Relaxed crystal structures

PtHf3Ti12O32 (C2), relaxed in HSE06:
{"group": "C2", "cell": {"a": 9.927, "b": 11.082, "c": 10.399, "beta": 117.69}, "sites": [["Pt", "2a", 0, 0.0692, 0], ["Hf", "2a", 0, 0.5867, 0], ["Hf", "2b", 0, 0.4172, 0.5], ["Hf", "2b", 0, 0.9121, 0.5], ["Ti", "4c", 0.2498, 0.4055, 0.0007], ["Ti", "4c", 0.2514, 0.0965, 0.5026], ["Ti", "4c", 0.1258, 0.1643, 0.752], ["Ti", "4c", 0.6395, 0.1635, 0.7592], ["Ti", "4c", 0.123, 0.335, 0.2488], ["Ti", "4c", 0.6269, 0.3332, 0.2552], ["O", "4c", 0.0953, 0.1951, 0.3661], ["O", "4c", 0.5947, 0.1952, 0.3666], ["O", "4c", 0.0978, 0.3082, 0.8644], ["O", "4c", 0.597, 0.305, 0.8679], ["O", "4c", 0.1137, 0.057, 0.8847], ["O", "4c", 0.6149, 0.0544, 0.8811], ["O", "4c", 0.1147, 0.4458, 0.3794], ["O", "4c", 0.6141, 0.4446, 0.3813], ["O", "4c", 0.1421, 0.064, 0.6135], ["O", "4c", 0.645, 0.0653, 0.6128], ["O", "4c", 0.1442, 0.4361, 0.1121], ["O", "4c", 0.6422, 0.4389, 0.1145], ["O", "4c", 0.1514, 0.1894, 0.1337], ["O", "4c", 0.6616, 0.194, 0.1434], ["O", "4c", 0.1615, 0.3075, 0.6426], ["O", "4c", 0.6651, 0.3061, 0.6483]]}

BiHf2Ti9O24 (P2), relaxed in HSE06:
{"group": "P2", "cell": {"a": 14.999, "b": 5.591, "c": 9.3, "beta": 88.59}, "sites": [["Bi", "1a", 0, 0.1792, 0], ["Bi", "1d", 0.5, 0.835, 0.5], ["Hf", "2e", 0.3326, 0.1684, 0.0046], ["Hf", "2e", 0.1685, 0.8377, 0.5074], ["Ti", "1c", 0.5, 0.8072, 0], ["Ti", "2e", 0.1647, 0.7989, -0.0014], ["Ti", "1b", 0, 0.1865, 0.5], ["Ti", "2e", 0.3331, 0.2027, 0.5026], ["Ti", "2e", 0.1677, 0.3296, 0.7556], ["Ti", "2e", 0.4997, 0.3289, 0.756], ["Ti", "2e", 0.8308, 0.3274, 0.7458], ["Ti", "2e", 0.0074, 0.6628, 0.2601], ["Ti", "2e", 0.3319, 0.6784, 0.2517], ["Ti", "2e", 0.6689, 0.6656, 0.2448], ["O", "2e", 0.278, 0.3971, 0.3716], ["O", "2e", 0.6077, 0.3884, 0.3637], ["O", "2e", 0.9426, 0.3818, 0.3627], ["O", "2e", 0.1069, 0.5961, 0.8706], ["O", "2e", 0.4428, 0.6092, 0.8682], ["O", "2e", 0.7709, 0.6123, 0.8623], ["O", "2e", 0.1302, 0.0888, 0.8755], ["O", "2e", 0.4496, 0.1104, 0.8822], ["O", "2e", 0.7809, 0.1105, 0.8749], ["O", "2e", 0.2846, 0.8938, 0.3827], ["O", "2e", 0.6155, 0.8889, 0.3787], ["O", "2e", 0.9506, 0.8896, 0.38], ["O", "2e", 0.2278, 0.1352, 0.6135], ["O", "2e", 0.5576, 0.1289, 0.6124], ["O", "2e", 0.8893, 0.1307, 0.6063], ["O", "2e", 0.0635, 0.8536, 0.1168], ["O", "2e", 0.3927, 0.8707, 0.1146], ["O", "2e", 0.7195, 0.8629, 0.1069], ["O", "2e", 0.0688, 0.3968, 0.1593], ["O", "2e", 0.394, 0.3842, 0.1466], ["O", "2e", 0.7245, 0.3846, 0.141], ["O", "2e", 0.2271, 0.6186, 0.6488], ["O", "2e", 0.5589, 0.6106, 0.6411], ["O", "2e", 0.891, 0.62, 0.6315]]}

AuHf2Ti9O24 (P2), relaxed in HSE06:
{"group": "P2", "cell": {"a": 15.042, "b": 5.538, "c": 9.178, "beta": 89.98}, "sites": [["Au", "1a", 0, 0.1471, 0], ["Au", "1d", 0.5, 0.8552, 0.5], ["Hf", "2e", 0.3343, 0.1708, 0.0037], ["Hf", "2e", 0.1658, 0.8345, 0.4958], ["Ti", "1c", 0.5, 0.8117, 0], ["Ti", "2e", 0.1693, 0.8167, -0.0055], ["Ti", "1b", 0, 0.1913, 0.5], ["Ti", "2e", 0.3304, 0.1903, 0.4956], ["Ti", "2e", 0.1699, 0.329, 0.751], ["Ti", "2e", 0.4951, 0.3322, 0.7511], ["Ti", "2e", 0.8382, 0.3334, 0.7604], ["Ti", "2e", -0.0024, 0.6704, 0.2481], ["Ti", "2e", 0.3358, 0.6715, 0.2544], ["Ti", "2e", 0.6679, 0.667, 0.2527], ["O", "2e", 0.2751, 0.3911, 0.3635], ["O", "2e", 0.6091, 0.3823, 0.3672], ["O", "2e", 0.9423, 0.3892, 0.3653], ["O", "2e", 0.1117, 0.6098, 0.865], ["O", "2e", 0.444, 0.6085, 0.8655], ["O", "2e", 0.7732, 0.6145, 0.8675], ["O", "2e", 0.1407, 0.0897, 0.8617], ["O", "2e", 0.449, 0.1114, 0.8818], ["O", "2e", 0.7824, 0.1128, 0.8824], ["O", "2e", 0.2829, 0.8917, 0.3783], ["O", "2e", 0.6114, 0.8836, 0.3867], ["O", "2e", 0.9488, 0.8873, 0.3808], ["O", "2e", 0.2286, 0.1297, 0.605], ["O", "2e", 0.5563, 0.1151, 0.6148], ["O", "2e", 0.8922, 0.1354, 0.6144], ["O", "2e", 0.0586, 0.8801, 0.1104], ["O", "2e", 0.3932, 0.8681, 0.1149], ["O", "2e", 0.7169, 0.8626, 0.1096], ["O", "2e", 0.0576, 0.3879, 0.1318], ["O", "2e", 0.3947, 0.3843, 0.1522], ["O", "2e", 0.7205, 0.3889, 0.1455], ["O", "2e", 0.2287, 0.6213, 0.6385], ["O", "2e", 0.5565, 0.6147, 0.6312], ["O", "2e", 0.8941, 0.6172, 0.6515]]}

Bi2Hf5Ti17O48 (P2), relaxed in HSE06:
{"group": "P2", "cell": {"a": 15.021, "b": 5.576, "c": 9.354, "beta": 88.3}, "sites": [["Bi", "1b", 0, 0.2104, 0.5], ["Bi", "1d", 0.5, 0.8365, 0.5], ["Hf", "1a", 0, 0.1684, 0], ["Hf", "2e", 0.3371, 0.1704, 0.0062], ["Hf", "2e", 0.1688, 0.8052, 0.5007], ["Ti", "1c", 0.5, 0.8024, 0], ["Ti", "2e", 0.167, 0.8153, 0.0066], ["Ti", "2e", 0.3291, 0.2, 0.5049], ["Ti", "2e", 0.1739, 0.3267, 0.7617], ["Ti", "2e", 0.4991, 0.3257, 0.7503], ["Ti", "2e", 0.8349, 0.325, 0.7509], ["Ti", "2e", -0.0044, 0.6671, 0.2466], ["Ti", "2e", 0.3328, 0.6736, 0.2535], ["Ti", "2e", 0.6673, 0.6716, 0.2415], ["O", "2e", 0.2732, 0.3985, 0.3734], ["O", "2e", 0.6072, 0.384, 0.3638], ["O", "2e", 0.9229, 0.42, 0.3408], ["O", "2e", 0.1125, 0.6159, 0.883], ["O", "2e", 0.4438, 0.607, 0.8687], ["O", "2e", 0.7745, 0.6216, 0.8564], ["O", "2e", 0.1195, 0.1104, 0.8885], ["O", "2e", 0.4515, 0.1084, 0.8813], ["O", "2e", 0.7799, 0.1178, 0.8803], ["O", "2e", 0.2876, 0.8862, 0.3875], ["O", "2e", 0.6136, 0.8906, 0.376], ["O", "2e", 0.9422, 0.8819, 0.3721], ["O", "2e", 0.2273, 0.122, 0.6174], ["O", "2e", 0.5591, 0.1291, 0.6108], ["O", "2e", 0.873, 0.0998, 0.6229], ["O", "2e", 0.0564, 0.8715, 0.1137], ["O", "2e", 0.3921, 0.8669, 0.1141], ["O", "2e", 0.7214, 0.8739, 0.1074], ["O", "2e", 0.0579, 0.3766, 0.148], ["O", "2e", 0.3931, 0.3845, 0.1517], ["O", "2e", 0.7201, 0.3905, 0.1349], ["O", "2e", 0.2339, 0.6137, 0.6502], ["O", "2e", 0.5586, 0.6097, 0.6399], ["O", "2e", 0.9026, 0.5954, 0.6335]]}

Hf4Ti11WO32 (P1), relaxed in HSE06:
{"group": "P1", "cell": {"a": 9.976, "b": 7.468, "c": 9.284, "alpha": 89.26, "beta": 88.71, "gamma": 48.2}, "sites": [["W", "1a", 0.0793, 0.3443, 0.2497], ["Hf", "1a", 0.915, 0.1684, -0.001], ["Hf", "1a", 0.4156, 0.1721, -0.0019], ["Hf", "1a", 0.8351, 0.8322, 0.5019], ["Hf", "1a", 0.3347, 0.8311, 0.502], ["Ti", "1a", 0.6588, 0.6753, 0.2461], ["Ti", "1a", 0.8429, 0.8118, -0.0048], ["Ti", "1a", 0.3452, 0.8119, -0.002], ["Ti", "1a", 0.9017, 0.1952, 0.4987], ["Ti", "1a", 0.4071, 0.1896, 0.5019], ["Ti", "1a", 0.088, 0.3283, 0.7509], ["Ti", "1a", 0.5869, 0.3315, 0.7514], ["Ti", "1a", 0.5846, 0.3268, 0.2492], ["Ti", "1a", 0.1693, 0.6734, 0.2515], ["Ti", "1a", 0.1645, 0.6692, 0.7472], ["Ti", "1a", 0.6639, 0.6692, 0.7476], ["O", "1a", 0.2274, 0.3836, 0.3713], ["O", "1a", 0.7162, 0.39, 0.3672], ["O", "1a", 0.8926, 0.39, 0.6334], ["O", "1a", 0.3942, 0.3904, 0.6352], ["O", "1a", 0.8562, 0.6122, 0.866], ["O", "1a", 0.3563, 0.6111, 0.8668], ["O", "1a", 0.0304, 0.6147, 0.1318], ["O", "1a", 0.5289, 0.6146, 0.1337], ["O", "1a", 0.1194, 0.1102, 0.8799], ["O", "1a", 0.6215, 0.1088, 0.8802], ["O", "1a", 0.2713, 0.1079, 0.1144], ["O", "1a", 0.7679, 0.1117, 0.1188], ["O", "1a", 0.9811, 0.8877, 0.3804], ["O", "1a", 0.4791, 0.8902, 0.3807], ["O", "1a", 0.6314, 0.8884, 0.6198], ["O", "1a", 0.13, 0.889, 0.62], ["O", "1a", 0.2714, 0.1292, 0.6135], ["O", "1a", 0.7711, 0.1302, 0.6124], ["O", "1a", 0.0978, 0.1305, 0.3915], ["O", "1a", 0.6008, 0.1299, 0.3885], ["O", "1a", 0.6495, 0.872, 0.1111], ["O", "1a", 0.1511, 0.8715, 0.1122], ["O", "1a", 0.9788, 0.8677, 0.8875], ["O", "1a", 0.4793, 0.87, 0.8871], ["O", "1a", 0.8863, 0.389, 0.1411], ["O", "1a", 0.3963, 0.3846, 0.1449], ["O", "1a", 0.2179, 0.3839, 0.8563], ["O", "1a", 0.7179, 0.3849, 0.8563], ["O", "1a", 0.0327, 0.6144, 0.6433], ["O", "1a", 0.5324, 0.615, 0.6441], ["O", "1a", 0.8504, 0.6191, 0.3553], ["O", "1a", 0.3528, 0.619, 0.3556]]}

Hf4Ti11WO32 (P1), no spin, relaxed in HSE06:
{"group": "P1", "cell": {"a": 9.949, "b": 7.437, "c": 9.318, "alpha": 89, "beta": 88.55, "gamma": 48.5}, "sites": [["W", "1a", 0.0824, 0.3634, 0.2497], ["Hf", "1a", 0.9152, 0.1689, 0.0077], ["Hf", "1a", 0.4156, 0.1735, -0.0081], ["Hf", "1a", 0.8362, 0.8332, 0.5035], ["Hf", "1a", 0.3349, 0.8273, 0.4956], ["Ti", "1a", 0.6581, 0.6732, 0.2428], ["Ti", "1a", 0.833, 0.8228, -0.0117], ["Ti", "1a", 0.3343, 0.8063, -0.0021], ["Ti", "1a", 0.9087, 0.1903, 0.4925], ["Ti", "1a", 0.4184, 0.1764, 0.5145], ["Ti", "1a", 0.0864, 0.324, 0.7482], ["Ti", "1a", 0.5917, 0.3331, 0.7466], ["Ti", "1a", 0.577, 0.3334, 0.2532], ["Ti", "1a", 0.1657, 0.6415, 0.2553], ["Ti", "1a", 0.1596, 0.6727, 0.7486], ["Ti", "1a", 0.66, 0.6695, 0.7544], ["O", "1a", 0.2284, 0.3755, 0.3831], ["O", "1a", 0.7204, 0.387, 0.366], ["O", "1a", 0.8951, 0.3867, 0.6327], ["O", "1a", 0.3961, 0.3864, 0.6375], ["O", "1a", 0.8529, 0.6137, 0.8641], ["O", "1a", 0.3562, 0.6052, 0.8689], ["O", "1a", 0.0181, 0.6301, 0.1222], ["O", "1a", 0.5281, 0.6191, 0.1334], ["O", "1a", 0.1223, 0.1074, 0.8846], ["O", "1a", 0.6193, 0.1112, 0.8782], ["O", "1a", 0.2604, 0.1332, 0.126], ["O", "1a", 0.7614, 0.1205, 0.1183], ["O", "1a", 0.9812, 0.8873, 0.3833], ["O", "1a", 0.4853, 0.8826, 0.3807], ["O", "1a", 0.6304, 0.8887, 0.6209], ["O", "1a", 0.1329, 0.8853, 0.6194], ["O", "1a", 0.2738, 0.1246, 0.6172], ["O", "1a", 0.7723, 0.1302, 0.6129], ["O", "1a", 0.0997, 0.1352, 0.3901], ["O", "1a", 0.6009, 0.1276, 0.3915], ["O", "1a", 0.6463, 0.8744, 0.1092], ["O", "1a", 0.1519, 0.871, 0.1093], ["O", "1a", 0.9748, 0.8753, 0.8847], ["O", "1a", 0.4766, 0.8724, 0.8884], ["O", "1a", 0.8926, 0.3911, 0.1444], ["O", "1a", 0.3941, 0.3805, 0.1454], ["O", "1a", 0.2142, 0.3866, 0.8563], ["O", "1a", 0.7195, 0.3851, 0.857], ["O", "1a", 0.0323, 0.6133, 0.6447], ["O", "1a", 0.5298, 0.6155, 0.645], ["O", "1a", 0.8581, 0.6177, 0.3546], ["O", "1a", 0.3591, 0.6108, 0.3553]]}

Hf3Ti12WO32 (P1), relaxed in HSE06:
{"group": "P1", "cell": {"a": 9.949, "b": 7.442, "c": 9.255, "alpha": 89.45, "beta": 89.23, "gamma": 48.21}, "sites": [["W", "1a", 0.9234, 0.1598, 0.0021], ["Hf", "1a", 0.4146, 0.1714, -0.0018], ["Hf", "1a", 0.8337, 0.8286, 0.4951], ["Hf", "1a", 0.335, 0.8294, 0.5039], ["Ti", "1a", 0.326, 0.8339, -0.0027], ["Ti", "1a", 0.8438, 0.8112, 0.002], ["Ti", "1a", 0.9017, 0.1916, 0.5023], ["Ti", "1a", 0.4136, 0.1871, 0.503], ["Ti", "1a", 0.0844, 0.3378, 0.7442], ["Ti", "1a", 0.5878, 0.3327, 0.7553], ["Ti", "1a", 0.09, 0.3275, 0.2569], ["Ti", "1a", 0.5803, 0.3413, 0.2428], ["Ti", "1a", 0.6548, 0.6761, 0.2514], ["Ti", "1a", 0.1657, 0.6708, 0.2538], ["Ti", "1a", 0.1651, 0.6714, 0.7502], ["Ti", "1a", 0.6622, 0.6771, 0.753], ["O", "1a", 0.217, 0.3844, 0.3664], ["O", "1a", 0.7193, 0.3895, 0.3663], ["O", "1a", 0.8927, 0.392, 0.6305], ["O", "1a", 0.3933, 0.3903, 0.6328], ["O", "1a", 0.856, 0.6204, 0.8641], ["O", "1a", 0.3546, 0.61, 0.8615], ["O", "1a", 0.0281, 0.6116, 0.1332], ["O", "1a", 0.5312, 0.6121, 0.1431], ["O", "1a", 0.1003, 0.1279, 0.8777], ["O", "1a", 0.6191, 0.113, 0.8803], ["O", "1a", 0.2673, 0.1141, 0.1174], ["O", "1a", 0.7674, 0.1222, 0.1113], ["O", "1a", 0.9776, 0.8907, 0.3816], ["O", "1a", 0.4777, 0.8904, 0.3802], ["O", "1a", 0.6271, 0.8954, 0.6163], ["O", "1a", 0.1296, 0.8918, 0.6196], ["O", "1a", 0.2714, 0.1307, 0.6124], ["O", "1a", 0.7713, 0.1307, 0.6123], ["O", "1a", 0.0994, 0.1281, 0.3866], ["O", "1a", 0.5975, 0.1309, 0.3872], ["O", "1a", 0.6538, 0.8687, 0.112], ["O", "1a", 0.133, 0.8773, 0.1168], ["O", "1a", 0.9787, 0.8803, 0.8905], ["O", "1a", 0.4848, 0.8711, 0.8849], ["O", "1a", 0.9006, 0.3605, 0.1302], ["O", "1a", 0.3942, 0.3876, 0.1437], ["O", "1a", 0.2157, 0.3884, 0.8557], ["O", "1a", 0.7297, 0.3732, 0.8643], ["O", "1a", 0.0298, 0.6186, 0.6421], ["O", "1a", 0.5345, 0.6136, 0.6471], ["O", "1a", 0.8559, 0.6073, 0.3502], ["O", "1a", 0.3506, 0.6158, 0.3591]]}

Bi2Hf5Ti17O48 (P1), relaxed in HSE06:
{"group": "P1", "cell": {"a": 15.026, "b": 5.601, "c": 9.342, "alpha": 90.27, "beta": 89.49, "gamma": 89.96}, "sites": [["Bi", "1a", -0.0002, 0.685, 0.2503], ["Bi", "1a", 0.5008, 0.8369, 0.4983], ["Hf", "1a", 0.0046, 0.1604, 0.9896], ["Hf", "1a", 0.3339, 0.1797, -0.0002], ["Hf", "1a", 0.6632, 0.167, -0.0013], ["Hf", "1a", 0.1676, 0.8363, 0.5023], ["Hf", "1a", 0.8233, 0.8266, 0.5146], ["Ti", "1a", 0.498, 0.8039, 0.0052], ["Ti", "1a", 0.1746, 0.8057, 0.9935], ["Ti", "1a", 0.8332, 0.8098, 0.9998], ["Ti", "1a", -0.0115, 0.1788, 0.5055], ["Ti", "1a", 0.3322, 0.1983, 0.4978], ["Ti", "1a", 0.6669, 0.2097, 0.5029], ["Ti", "1a", 0.1666, 0.3376, 0.747], ["Ti", "1a", 0.8297, 0.3106, 0.2472], ["Ti", "1a", 0.4975, 0.3276, 0.7548], ["Ti", "1a", 0.5006, 0.3303, 0.2471], ["Ti", "1a", 0.8334, 0.3375, 0.7607], ["Ti", "1a", 0.1642, 0.3109, 0.2533], ["Ti", "1a", 1.0006, 0.6641, 0.7456], ["Ti", "1a", 0.331, 0.6755, 0.248], ["Ti", "1a", 0.6635, 0.6763, 0.754], ["Ti", "1a", 0.6713, 0.6667, 0.2487], ["Ti", "1a", 0.3323, 0.6673, 0.7492], ["O", "1a", 0.2809, 0.382, 0.3613], ["O", "1a", 0.7242, 0.4056, 0.633], ["O", "1a", 0.6073, 0.392, 0.3691], ["O", "1a", 0.3924, 0.3879, 0.6338], ["O", "1a", 0.9323, 0.3709, 0.373], ["O", "1a", 0.0567, 0.3865, 0.6368], ["O", "1a", 0.1119, 0.6113, 0.8598], ["O", "1a", 0.8723, 0.5797, 0.1178], ["O", "1a", 0.4427, 0.6087, 0.8675], ["O", "1a", 0.5585, 0.6101, 0.1338], ["O", "1a", 0.7714, 0.6216, 0.8646], ["O", "1a", 0.2307, 0.6088, 0.1285], ["O", "1a", 0.1203, 0.1183, 0.8688], ["O", "1a", 0.8892, 0.0919, 0.1249], ["O", "1a", 0.4508, 0.1123, 0.881], ["O", "1a", 0.549, 0.1092, 0.1209], ["O", "1a", 0.7811, 0.1226, 0.8875], ["O", "1a", 0.2241, 0.1087, 0.1181], ["O", "1a", 0.2843, 0.8888, 0.3802], ["O", "1a", 0.7098, 0.9025, 0.6292], ["O", "1a", 0.6164, 0.8866, 0.3812], ["O", "1a", 0.3859, 0.8891, 0.6176], ["O", "1a", 0.9371, 0.9159, 0.4158], ["O", "1a", 0.0512, 0.8828, 0.6221], ["O", "1a", 0.2269, 0.1379, 0.6067], ["O", "1a", 0.7695, 0.1277, 0.3928], ["O", "1a", 0.5569, 0.1326, 0.6122], ["O", "1a", 0.443, 0.129, 0.3854], ["O", "1a", 0.8841, 0.134, 0.6269], ["O", "1a", 0.1037, 0.1123, 0.3831], ["O", "1a", 0.074, 0.8864, 0.0873], ["O", "1a", 0.9428, 0.8624, 0.8908], ["O", "1a", 0.392, 0.8712, 0.1121], ["O", "1a", 0.6065, 0.8685, 0.8914], ["O", "1a", 0.7227, 0.8688, 0.1134], ["O", "1a", 0.282, 0.8797, 0.8813], ["O", "1a", 0.0663, 0.3639, 0.1375], ["O", "1a", 0.9404, 0.3852, 0.8586], ["O", "1a", 0.3964, 0.3901, 0.1438], ["O", "1a", 0.6062, 0.3851, 0.8542], ["O", "1a", 0.7198, 0.3714, 0.1513], ["O", "1a", 0.2759, 0.3934, 0.8546], ["O", "1a", 0.2294, 0.6207, 0.6413], ["O", "1a", 0.774, 0.6154, 0.357], ["O", "1a", 0.5579, 0.6123, 0.6424], ["O", "1a", 0.4411, 0.612, 0.3574], ["O", "1a", 0.8918, 0.6164, 0.6482], ["O", "1a", 0.1241, 0.5912, 0.3636]]}

Hf2Ti9SbO24 (P2), relaxed in HSE06:
{"group": "P2", "cell": {"a": 14.956, "b": 5.561, "c": 9.259, "beta": 88.78}, "sites": [["Sb", "1a", 0, 0.1658, 0], ["Sb", "1d", 0.5, 0.8421, 0.5], ["Hf", "2e", 0.3338, 0.1718, 0.0057], ["Hf", "2e", 0.167, 0.8356, 0.5056], ["Ti", "1c", 0.5, 0.8057, 0], ["Ti", "2e", 0.1667, 0.8063, -0.0004], ["Ti", "1b", 0, 0.1882, 0.5], ["Ti", "2e", 0.332, 0.1946, 0.5016], ["Ti", "2e", 0.1677, 0.332, 0.7565], ["Ti", "2e", 0.4979, 0.327, 0.7517], ["Ti", "2e", 0.8327, 0.3315, 0.7487], ["Ti", "2e", 0.0047, 0.6633, 0.2553], ["Ti", "2e", 0.3345, 0.6757, 0.2548], ["Ti", "2e", 0.668, 0.6677, 0.2472], ["O", "2e", 0.2786, 0.3953, 0.3719], ["O", "2e", 0.6089, 0.3828, 0.3631], ["O", "2e", 0.9419, 0.3848, 0.3629], ["O", "2e", 0.1081, 0.6035, 0.8687], ["O", "2e", 0.4423, 0.6064, 0.8685], ["O", "2e", 0.7704, 0.6135, 0.8614], ["O", "2e", 0.1264, 0.0952, 0.8791], ["O", "2e", 0.4497, 0.1095, 0.8814], ["O", "2e", 0.7808, 0.1091, 0.8767], ["O", "2e", 0.2847, 0.8941, 0.3842], ["O", "2e", 0.6104, 0.8812, 0.3825], ["O", "2e", 0.9508, 0.891, 0.3795], ["O", "2e", 0.2278, 0.1313, 0.6151], ["O", "2e", 0.5552, 0.1193, 0.6098], ["O", "2e", 0.8896, 0.1318, 0.6074], ["O", "2e", 0.0614, 0.8617, 0.1143], ["O", "2e", 0.393, 0.8702, 0.1154], ["O", "2e", 0.7196, 0.8673, 0.109], ["O", "2e", 0.0666, 0.3935, 0.1529], ["O", "2e", 0.3947, 0.3855, 0.151], ["O", "2e", 0.7247, 0.3871, 0.1401], ["O", "2e", 0.2277, 0.6178, 0.6469], ["O", "2e", 0.5553, 0.619, 0.6338], ["O", "2e", 0.8917, 0.6184, 0.6356]]}

Hf2Ti9SbO24 (P2), relaxed in HSEsol:
{"group": "P2", "cell": {"a": 14.854, "b": 5.507, "c": 9.208, "beta": 88.7}, "sites": [["Sb", "1a", 0, 0.1679, 0], ["Sb", "1d", 0.5, 0.8413, 0.5], ["Hf", "2e", 0.3337, 0.1735, 0.0058], ["Hf", "2e", 0.1668, 0.8332, 0.5052], ["Ti", "1c", 0.5, 0.808, 0], ["Ti", "2e", 0.1668, 0.808, -0.0001], ["Ti", "1b", 0, 0.1867, 0.5], ["Ti", "2e", 0.3317, 0.1931, 0.5016], ["Ti", "2e", 0.1672, 0.3321, 0.7557], ["Ti", "2e", 0.4976, 0.3274, 0.7512], ["Ti", "2e", 0.8326, 0.3315, 0.7482], ["Ti", "2e", 0.004, 0.6634, 0.254], ["Ti", "2e", 0.3344, 0.675, 0.2543], ["Ti", "2e", 0.6679, 0.6674, 0.2467], ["O", "2e", 0.278, 0.3963, 0.372], ["O", "2e", 0.6089, 0.3835, 0.363], ["O", "2e", 0.9415, 0.3854, 0.363], ["O", "2e", 0.1072, 0.6027, 0.8687], ["O", "2e", 0.4418, 0.6052, 0.8687], ["O", "2e", 0.7701, 0.6115, 0.8616], ["O", "2e", 0.1261, 0.0936, 0.8797], ["O", "2e", 0.4497, 0.1072, 0.8819], ["O", "2e", 0.781, 0.1058, 0.8769], ["O", "2e", 0.2848, 0.8958, 0.3846], ["O", "2e", 0.6107, 0.8826, 0.3827], ["O", "2e", 0.9509, 0.8929, 0.3798], ["O", "2e", 0.2277, 0.1299, 0.6155], ["O", "2e", 0.5552, 0.1189, 0.6099], ["O", "2e", 0.8895, 0.1307, 0.6076], ["O", "2e", 0.0611, 0.8637, 0.1144], ["O", "2e", 0.3929, 0.871, 0.1156], ["O", "2e", 0.7195, 0.8684, 0.1087], ["O", "2e", 0.0666, 0.3941, 0.1522], ["O", "2e", 0.3947, 0.3866, 0.1514], ["O", "2e", 0.7251, 0.3879, 0.1399], ["O", "2e", 0.2276, 0.6164, 0.6471], ["O", "2e", 0.5552, 0.6174, 0.6338], ["O", "2e", 0.8919, 0.6165, 0.6359]]}

Hf2Ti9AsO24 (P2), relaxed in r2SCAN:
{"group": "P2", "cell": {"a": 14.9, "b": 5.538, "c": 9.229, "beta": 89.03}, "sites": [["As", "1a", 0, 0.1321, 0], ["As", "1d", 0.5, 0.8418, 0.5], ["Hf", "2e", 0.3355, 0.1773, 0.0073], ["Hf", "2e", 0.1647, 0.8318, 0.5047], ["Ti", "1c", 0.5, 0.7997, 0], ["Ti", "2e", 0.1697, 0.8137, -0.0001], ["Ti", "1b", 0, 0.189, 0.5], ["Ti", "2e", 0.3314, 0.1849, 0.4988], ["Ti", "2e", 0.1673, 0.3289, 0.7581], ["Ti", "2e", 0.4952, 0.3175, 0.7458], ["Ti", "2e", 0.8365, 0.3351, 0.7542], ["Ti", "2e", 0.0014, 0.6617, 0.2485], ["Ti", "2e", 0.3375, 0.6738, 0.2594], ["Ti", "2e", 0.6665, 0.67, 0.2518], ["O", "2e", 0.2792, 0.3933, 0.3717], ["O", "2e", 0.6104, 0.3795, 0.3638], ["O", "2e", 0.9404, 0.3897, 0.3643], ["O", "2e", 0.1105, 0.6113, 0.8678], ["O", "2e", 0.4411, 0.5996, 0.8692], ["O", "2e", 0.7699, 0.6145, 0.8621], ["O", "2e", 0.1196, 0.1014, 0.8828], ["O", "2e", 0.4488, 0.1039, 0.8801], ["O", "2e", 0.7802, 0.108, 0.8793], ["O", "2e", 0.2837, 0.8936, 0.385], ["O", "2e", 0.6027, 0.8743, 0.3884], ["O", "2e", 0.9507, 0.8933, 0.3786], ["O", "2e", 0.2283, 0.1239, 0.618], ["O", "2e", 0.5523, 0.1047, 0.6064], ["O", "2e", 0.8896, 0.132, 0.6092], ["O", "2e", 0.0571, 0.8758, 0.1103], ["O", "2e", 0.3931, 0.8702, 0.1164], ["O", "2e", 0.72, 0.8743, 0.112], ["O", "2e", 0.0625, 0.3911, 0.1449], ["O", "2e", 0.3963, 0.3858, 0.1566], ["O", "2e", 0.7245, 0.3891, 0.139], ["O", "2e", 0.2286, 0.6159, 0.644], ["O", "2e", 0.5512, 0.6302, 0.6233], ["O", "2e", 0.8923, 0.6186, 0.6411]]}
